Relaxed structures: Sb(0001) on Ta2C(01−11) (anti-CdI2 structure)

The metal film is strained to fit the substrate, and the learned potential PET-MAD placed it. DFT then relaxed the substrate's upper half and the film's two nearest planes, with the rest of the film rigid.

The strained film alone (48 Sb atoms), relaxed in r2SCAN+rVV10:
48
Lattice="-4.6542 -5.6171 0 12.4113 -11.2343 0 0 0 30.2307" pbc="T T F"
Sb 6.295 -14.386 15.396
Sb 10.175 -12.966 15.411
Sb 3.192 -11.582 15.373
Sb 7.079 -10.162 15.381
Sb 0.088 -8.76 15.386
Sb 3.981 -7.343 15.376
Sb -3.004 -5.953 15.395
Sb 0.876 -4.549 15.381
Sb 4.713 -9.68 16.925
Sb 1.622 -6.874 16.94
Sb 5.509 -5.464 16.95
Sb 7.814 -12.492 16.954
Sb 11.704 -11.091 16.962
Sb 8.595 -8.281 16.955
Sb -1.475 -4.07 16.953
Sb 2.395 -2.667 16.953
Sb 8.515 -14.772 19.454
Sb 5.412 -11.964 19.454
Sb 9.291 -10.559 19.454
Sb 2.309 -9.155 19.454
Sb 6.188 -7.751 19.454
Sb -0.794 -6.347 19.454
Sb 3.085 -4.942 19.454
Sb -0.018 -2.134 19.454
Sb 6.188 -14.304 20.964
Sb 10.066 -12.9 20.964
Sb 3.085 -11.496 20.964
Sb 6.963 -10.091 20.964
Sb -0.018 -8.687 20.964
Sb 3.861 -7.283 20.964
Sb -3.121 -5.879 20.964
Sb 0.758 -4.474 20.964
Sb 7.739 -12.432 23.235
Sb 11.618 -11.028 23.235
Sb 4.636 -9.623 23.235
Sb 8.515 -8.219 23.235
Sb 1.534 -6.815 23.235
Sb 5.412 -5.41 23.235
Sb -1.569 -4.006 23.235
Sb 2.309 -2.602 23.235
Sb 8.515 -14.772 24.746
Sb 5.412 -11.964 24.746
Sb 9.291 -10.559 24.746
Sb 2.309 -9.155 24.746
Sb 6.188 -7.751 24.746
Sb -0.794 -6.347 24.746
Sb 3.085 -4.942 24.746
Sb -0.018 -2.134 24.746

The substrate's slab alone (28 C and 56 Ta atoms), relaxed in r2SCAN+rVV10:
84
Lattice="-4.6542 -5.6171 0 12.4113 -11.2343 0 0 0 30.2307" pbc="T T F"
C 7.757 -14.306 5.5
C 0 -8.689 5.5
C 3.103 -8.689 5.5
C 6.206 -8.689 5.5
C 9.309 -8.689 5.5
C -1.551 -3.072 5.5
C 1.552 -3.072 5.5
Ta 1.552 -10.181 5.564
Ta 4.655 -10.181 5.564
Ta 7.757 -10.181 5.564
Ta 10.86 -10.181 5.564
Ta -3.102 -4.563 5.564
Ta 0 -4.563 5.564
Ta 3.103 -4.563 5.564
Ta 6.206 -12.827 5.847
Ta 9.309 -12.827 5.847
Ta -1.551 -7.21 5.847
Ta 1.551 -7.21 5.847
Ta 4.654 -7.21 5.847
Ta 7.757 -7.21 5.847
Ta 0 -1.592 5.847
Ta 7.757 -14.527 7.819
Ta 0 -8.91 7.819
Ta 3.102 -8.91 7.819
Ta 6.205 -8.91 7.819
Ta 9.308 -8.91 7.819
Ta -1.552 -3.292 7.819
Ta 1.551 -3.292 7.819
C 6.206 -12.995 7.987
C 9.308 -12.995 7.987
C -1.551 -7.378 7.987
C 1.551 -7.378 7.987
C 4.654 -7.378 7.987
C 7.757 -7.378 7.987
C 0 -1.761 7.987
Ta 4.654 -11.466 8.175
Ta 7.757 -11.466 8.175
Ta 10.86 -11.466 8.175
Ta -3.103 -5.849 8.175
Ta 0 -5.849 8.175
Ta 3.103 -5.849 8.175
Ta 6.206 -5.849 8.175
Ta 6.206 -13.239 10.16
Ta 9.308 -13.239 10.16
Ta -1.551 -7.621 10.16
Ta 1.551 -7.621 10.16
Ta 4.654 -7.621 10.16
Ta 7.757 -7.621 10.16
Ta 0 -2.004 10.16
C 4.654 -11.709 10.347
C 7.757 -11.709 10.347
C 10.86 -11.709 10.347
C -3.103 -6.092 10.347
C 0 -6.092 10.347
C 3.103 -6.092 10.347
C 6.206 -6.092 10.347
Ta 7.757 -15.795 10.515
Ta 3.103 -10.178 10.515
Ta 6.206 -10.178 10.515
Ta 9.309 -10.178 10.515
Ta -1.551 -4.561 10.515
Ta 1.552 -4.561 10.515
Ta 4.654 -4.561 10.515
Ta 4.654 -11.878 12.488
Ta 7.757 -11.878 12.488
Ta 10.86 -11.878 12.488
Ta -3.103 -6.261 12.488
Ta 0 -6.261 12.488
Ta 3.103 -6.261 12.488
Ta 6.206 -6.261 12.488
C 7.757 -16.016 12.835
Ta 6.205 -14.524 12.77
Ta 9.308 -14.524 12.77
C 3.103 -10.399 12.835
C 6.206 -10.399 12.835
C 9.308 -10.399 12.835
Ta 1.551 -8.907 12.77
Ta 4.654 -8.907 12.77
Ta 7.757 -8.907 12.77
C -1.551 -4.781 12.835
C 1.551 -4.781 12.835
C 4.654 -4.781 12.835
Ta 0 -3.29 12.77
Ta 3.103 -3.29 12.77

The strained film alone (48 Sb atoms), relaxed in r2SCAN+rVV10:
48
Lattice="-4.6542 -5.6171 0 12.4113 -11.2343 0 0 0 30.2307" pbc="T T F"
Sb 5.872 -14.103 14.658
Sb 9.75 -12.699 14.658
Sb 2.769 -11.295 14.658
Sb 6.648 -9.89 14.658
Sb -0.334 -8.486 14.658
Sb 3.545 -7.082 14.658
Sb -3.437 -5.678 14.658
Sb 0.442 -4.273 14.658
Sb 7.396 -12.215 16.227
Sb 11.275 -10.81 16.227
Sb 4.294 -9.406 16.227
Sb 8.172 -8.002 16.227
Sb 1.191 -6.597 16.227
Sb 5.069 -5.193 16.227
Sb -1.912 -3.789 16.227
Sb 1.967 -2.385 16.227
Sb 8.093 -14.498 18.816
Sb 4.99 -11.689 18.816
Sb 8.868 -10.285 18.816
Sb 1.887 -8.88 18.816
Sb 5.765 -7.476 18.816
Sb -1.216 -6.072 18.816
Sb 2.663 -4.668 18.816
Sb -0.44 -1.859 18.816
Sb 5.765 -14.03 20.326
Sb 9.644 -12.625 20.326
Sb 2.663 -11.221 20.326
Sb 6.541 -9.817 20.326
Sb -0.44 -8.412 20.326
Sb 3.438 -7.008 20.326
Sb -3.543 -5.604 20.326
Sb 0.336 -4.2 20.326
Sb 7.317 -12.157 22.597
Sb 11.195 -10.753 22.597
Sb 4.214 -9.349 22.597
Sb 8.093 -7.944 22.597
Sb 1.111 -6.54 22.597
Sb 4.99 -5.136 22.597
Sb -1.992 -3.732 22.597
Sb 1.887 -2.327 22.597
Sb 8.093 -14.498 24.107
Sb 4.99 -11.689 24.107
Sb 8.868 -10.285 24.107
Sb 1.887 -8.88 24.107
Sb 5.765 -7.476 24.107
Sb -1.216 -6.072 24.107
Sb 2.663 -4.668 24.107
Sb -0.44 -1.859 24.107
